Relaxed structures from a DFT study of Ru at the coincidence interface of Mo(110) with Ti-terminated TiN(111)

They can include metastable forms and reference structures, such as a clean host or a free molecule. Learned potentials proposed many of the starting structures, and made any amorphous part.

A slab (Mo83N39RuTi52, net moment 8.1 μB), relaxed in r2SCAN with the first 40 atoms held:
175
Lattice="7.2762 2.5725 0 -1.819 12.8626 0 0 0 33.65" pbc="T T F"
N 1.835 0.884 12.577
N 0.319 3.456 12.578
N 3.259 3.461 12.578
N 6.189 3.461 12.577
N 1.681 6.017 12.583
N 4.643 6.024 12.578
N 0.082 8.575 12.595
N 3.031 8.578 12.595
N 5.992 8.583 12.59
N -1.424 11.161 12.583
N 1.496 11.155 12.588
N 4.421 11.15 12.592
N 2.935 13.741 12.579
Ti 1.846 2.611 13.77
Ti 4.768 2.605 13.777
Ti 0.226 5.182 13.75
Ti 3.209 5.189 13.752
Ti 6.176 5.189 13.76
Ti 1.546 7.737 13.759
Ti 4.521 7.745 13.751
Ti -0.001 10.304 13.781
Ti 2.92 10.304 13.777
Ti 5.861 10.306 13.769
Ti -1.424 12.889 13.78
Ti 1.472 12.885 13.781
Ti 4.369 12.88 13.781
Mo 1.382 1.33 16.116
Mo 5.931 3.897 16.137
Mo -0.294 6.532 16.12
Mo 2.426 6.517 16.117
Mo 5.132 6.501 16.129
Mo -1.203 9.114 16.118
Mo 1.534 9.121 16.127
Mo 4.26 9.118 16.127
Mo 0.562 11.66 16.099
Mo 3.323 11.675 16.106
Mo 2.311 14.204 16.103
Mo 5.072 14.217 16.098
Mo 0.544 3.909 16.151
Mo 3.229 3.897 16.155
Ti 1.794 2.604 6.5
Ti 4.732 2.603 6.501
Ti 0.252 5.179 6.499
Ti 3.193 5.178 6.499
Ti 6.132 5.177 6.5
Ti 1.647 7.751 6.5
Ti 4.588 7.751 6.499
Ti 0.105 10.322 6.502
Ti 3.043 10.323 6.502
Ti 5.983 10.323 6.501
Ti -1.427 12.893 6.501
Ti 1.509 12.894 6.502
Ti 4.445 12.894 6.502
N 0.342 1.745 7.635
N 3.278 1.745 7.637
N 1.742 4.319 7.634
N 4.68 4.319 7.634
N 0.196 6.888 7.636
N 3.137 6.89 7.635
N 6.078 6.891 7.634
N 1.591 9.459 7.639
N 4.531 9.46 7.637
N 0.055 12.033 7.64
N 2.991 12.032 7.64
N 5.929 12.031 7.64
N 4.395 14.606 7.638
Ti 1.824 0.884 8.855
Ti 0.289 3.459 8.851
Ti 3.228 3.459 8.852
Ti 6.165 3.458 8.854
Ti 1.683 6.03 8.852
Ti 4.625 6.031 8.851
Ti 0.136 8.598 8.857
Ti 3.076 8.599 8.855
Ti 6.017 8.601 8.854
Ti -1.401 11.171 8.857
Ti 1.536 11.17 8.857
Ti 4.473 11.169 8.858
Ti 2.94 13.745 8.856
N 1.789 2.6 10.114
N 4.723 2.6 10.116
N 0.242 5.168 10.114
N 3.186 5.169 10.113
N 6.127 5.171 10.113
N 1.625 7.738 10.118
N 4.571 7.739 10.115
N 0.079 10.311 10.122
N 3.017 10.31 10.122
N 5.958 10.31 10.121
N -1.441 12.889 10.118
N 1.49 12.887 10.12
N 4.422 12.885 10.121
Ti 0.354 1.742 11.386
Ti 3.289 1.742 11.386
Ti 1.744 4.31 11.38
Ti 4.69 4.313 11.383
Ti 0.168 6.869 11.377
Ti 3.118 6.873 11.375
Ti 6.07 6.878 11.376
Ti 1.562 9.44 11.38
Ti 4.5 9.439 11.379
Ti 0.05 12.024 11.383
Ti 2.976 12.02 11.382
Ti 5.905 12.016 11.381
Ti 4.4 14.601 11.385
Mo 2.361 2.64 18.343
Mo 5.091 2.64 18.332
Mo 0.577 7.796 18.344
Mo -0.348 10.373 18.32
Mo 2.388 10.372 18.323
Mo 5.123 10.371 18.332
Mo -1.273 12.935 18.321
Mo 1.46 12.938 18.318
Mo 4.194 12.943 18.316
Mo -0.369 2.644 18.352
Mo 1.464 5.223 18.372
Mo 4.183 5.221 18.363
Mo 3.303 7.795 18.358
Mo 6.022 7.796 18.369
Mo 0.558 11.651 20.55
Mo 1.459 1.356 20.56
Mo 0.56 3.93 20.574
Mo 3.283 3.928 20.571
Mo 6.01 3.93 20.564
Mo -0.352 6.512 20.571
Mo 2.375 6.509 20.573
Mo 5.106 6.505 20.575
Mo -1.26 9.082 20.555
Mo 1.47 9.084 20.561
Mo 4.194 9.083 20.565
Mo 3.29 11.653 20.554
Mo 2.372 14.221 20.555
Mo 5.102 14.221 20.554
Mo -0.353 2.649 22.802
Mo 2.38 2.645 22.802
Mo 5.104 2.647 22.796
Mo 1.466 5.221 22.804
Mo 4.195 5.22 22.802
Mo 0.552 7.795 22.801
Mo 3.285 7.792 22.8
Mo 6.014 7.793 22.8
Mo -0.355 10.365 22.79
Mo 2.372 10.361 22.787
Mo 5.104 10.365 22.796
Mo -1.26 12.94 22.788
Mo 1.466 12.936 22.791
Mo 4.193 12.937 22.799
Mo 1.467 1.355 25.039
Mo 0.554 3.929 25.044
Mo 3.287 3.928 25.043
Mo 6.008 3.927 25.041
Mo -0.357 6.51 25.044
Mo 2.376 6.508 25.044
Mo 5.103 6.505 25.045
Mo -1.27 9.088 25.042
Mo 1.462 9.084 25.041
Mo 4.198 9.084 25.042
Mo 3.271 11.634 25.016
Mo 0.555 11.651 25.037
Mo 2.38 14.214 25.042
Mo 5.115 14.24 25.016
Mo 2.375 10.381 27.143
Mo -1.267 12.919 27.143
Ru 4.192 12.935 27.056
Mo -0.363 2.635 27.161
Mo 2.389 2.633 27.165
Mo 5.087 2.653 27.172
Mo 1.466 5.22 27.158
Mo 4.2 5.21 27.172
Mo 0.541 7.805 27.165
Mo 3.294 7.804 27.16
Mo 6.009 7.802 27.172
Mo -0.334 10.359 27.17
Mo 5.117 10.359 27.171
Mo 1.44 12.942 27.17

A slab (Mo84N39RuTi52, net moment 5.1 μB), relaxed in r2SCAN with the first 40 atoms held:
176
Lattice="7.2762 2.5725 0 -1.819 12.8626 0 0 0 33.65" pbc="T T F"
N 1.835 0.884 12.577
N 0.319 3.456 12.578
N 3.259 3.461 12.578
N 6.189 3.461 12.577
N 1.681 6.017 12.583
N 4.643 6.024 12.578
N 0.082 8.575 12.595
N 3.031 8.578 12.595
N 5.992 8.583 12.59
N -1.424 11.161 12.583
N 1.496 11.155 12.588
N 4.421 11.15 12.592
N 2.935 13.741 12.579
Ti 1.846 2.611 13.77
Ti 4.768 2.605 13.777
Ti 0.226 5.182 13.75
Ti 3.209 5.189 13.752
Ti 6.176 5.189 13.76
Ti 1.546 7.737 13.759
Ti 4.521 7.745 13.751
Ti -0.001 10.304 13.781
Ti 2.92 10.304 13.777
Ti 5.861 10.306 13.769
Ti -1.424 12.889 13.78
Ti 1.472 12.885 13.781
Ti 4.369 12.88 13.781
Mo 1.382 1.33 16.116
Mo 5.931 3.897 16.137
Mo -0.294 6.532 16.12
Mo 2.426 6.517 16.117
Mo 5.132 6.501 16.129
Mo -1.203 9.114 16.118
Mo 1.534 9.121 16.127
Mo 4.26 9.118 16.127
Mo 0.562 11.66 16.099
Mo 3.323 11.675 16.106
Mo 2.311 14.204 16.103
Mo 5.072 14.217 16.098
Mo 0.544 3.909 16.151
Mo 3.229 3.897 16.155
Ru 4.529 11.199 4.72
Ti 1.799 2.597 6.494
Ti 4.738 2.59 6.502
Ti 0.24 5.188 6.498
Ti 3.2 5.182 6.493
Ti 6.128 5.185 6.497
Ti 1.638 7.765 6.505
Ti 4.585 7.761 6.489
Ti 0.099 10.313 6.487
Ti 3.108 10.362 6.468
Ti 5.912 10.367 6.473
Ti 4.45 12.813 6.474
Ti -1.427 12.879 6.502
Ti 1.514 12.882 6.497
N 0.342 1.743 7.625
N 3.281 1.738 7.631
N 1.742 4.318 7.62
N 4.682 4.316 7.628
N 0.21 6.881 7.629
N 3.135 6.895 7.623
N 6.074 6.895 7.63
N 1.572 9.453 7.627
N 0.057 12.026 7.63
N 4.396 14.622 7.636
N 4.53 9.459 7.666
N 2.988 12.03 7.67
N 5.93 12.032 7.676
Ti 1.825 0.881 8.849
Ti 0.292 3.462 8.845
Ti 3.23 3.455 8.846
Ti 1.694 6.024 8.847
Ti 4.625 6.035 8.847
Ti 6.166 3.471 8.852
Ti 0.137 8.578 8.859
Ti 3.06 8.596 8.852
Ti 6.03 8.597 8.855
Ti -1.403 11.187 8.856
Ti 1.523 11.155 8.854
Ti 4.468 11.168 8.902
Ti 2.945 13.756 8.857
N 1.789 2.599 10.11
N 4.723 2.603 10.113
N 0.245 5.165 10.111
N 3.19 5.168 10.111
N 6.128 5.175 10.112
N 1.625 7.734 10.117
N 4.57 7.741 10.111
N 0.075 10.308 10.119
N 3.01 10.306 10.128
N 5.96 10.305 10.131
N -1.44 12.892 10.117
N 1.492 12.885 10.115
N 4.421 12.892 10.128
Ti 0.354 1.742 11.384
Ti 3.288 1.742 11.385
Ti 1.744 4.31 11.379
Ti 4.689 4.313 11.381
Ti 0.167 6.869 11.375
Ti 3.118 6.873 11.374
Ti 6.07 6.875 11.375
Ti 1.565 9.443 11.378
Ti 4.501 9.437 11.377
Ti 0.051 12.025 11.383
Ti 2.974 12.021 11.382
Ti 5.906 12.017 11.38
Ti 4.399 14.598 11.382
Mo 2.362 2.641 18.341
Mo 5.093 2.641 18.331
Mo 0.579 7.797 18.343
Mo -0.346 10.374 18.319
Mo 2.39 10.374 18.323
Mo 5.124 10.371 18.331
Mo -1.272 12.935 18.322
Mo 1.461 12.94 18.317
Mo 4.195 12.944 18.316
Mo -0.367 2.645 18.351
Mo 1.465 5.224 18.371
Mo 4.184 5.221 18.363
Mo 3.304 7.797 18.357
Mo 6.024 7.797 18.369
Mo 1.463 1.359 20.56
Mo 0.561 3.932 20.572
Mo 3.287 3.931 20.569
Mo 6.012 3.931 20.565
Mo -0.352 6.513 20.569
Mo 2.378 6.511 20.572
Mo 5.108 6.507 20.573
Mo -1.256 9.084 20.556
Mo 1.471 9.085 20.561
Mo 4.197 9.086 20.565
Mo 0.561 11.653 20.552
Mo 3.291 11.655 20.553
Mo 2.374 14.223 20.556
Mo 5.105 14.224 20.553
Mo -0.349 2.65 22.802
Mo 2.38 2.649 22.799
Mo 5.108 2.648 22.796
Mo 1.47 5.223 22.801
Mo 4.198 5.223 22.802
Mo 0.56 7.797 22.798
Mo 3.288 7.797 22.799
Mo 6.017 7.796 22.8
Mo -0.351 10.368 22.791
Mo 2.378 10.368 22.793
Mo 5.107 10.369 22.796
Mo -1.259 12.938 22.794
Mo 1.469 12.939 22.792
Mo 4.197 12.94 22.791
Mo 1.471 1.362 25.036
Mo 0.561 3.935 25.041
Mo 3.29 3.934 25.039
Mo 6.019 3.934 25.038
Mo -0.351 6.51 25.04
Mo 2.378 6.509 25.041
Mo 5.107 6.509 25.041
Mo -1.261 9.084 25.035
Mo 1.467 9.084 25.036
Mo 4.196 9.084 25.038
Mo 0.56 11.655 25.032
Mo 3.288 11.656 25.033
Mo 2.38 14.225 25.034
Mo 5.108 14.226 25.033
Mo 2.383 2.65 27.163
Mo 5.111 2.649 27.162
Mo -0.346 2.65 27.163
Mo 1.471 5.224 27.163
Mo 4.201 5.224 27.163
Mo 0.557 7.796 27.162
Mo 3.286 7.796 27.163
Mo 6.016 7.796 27.163
Mo -0.353 10.368 27.161
Mo 2.375 10.369 27.161
Mo 5.104 10.369 27.162
Mo -1.257 12.94 27.161
Mo 1.47 12.94 27.161
Mo 4.196 12.94 27.161
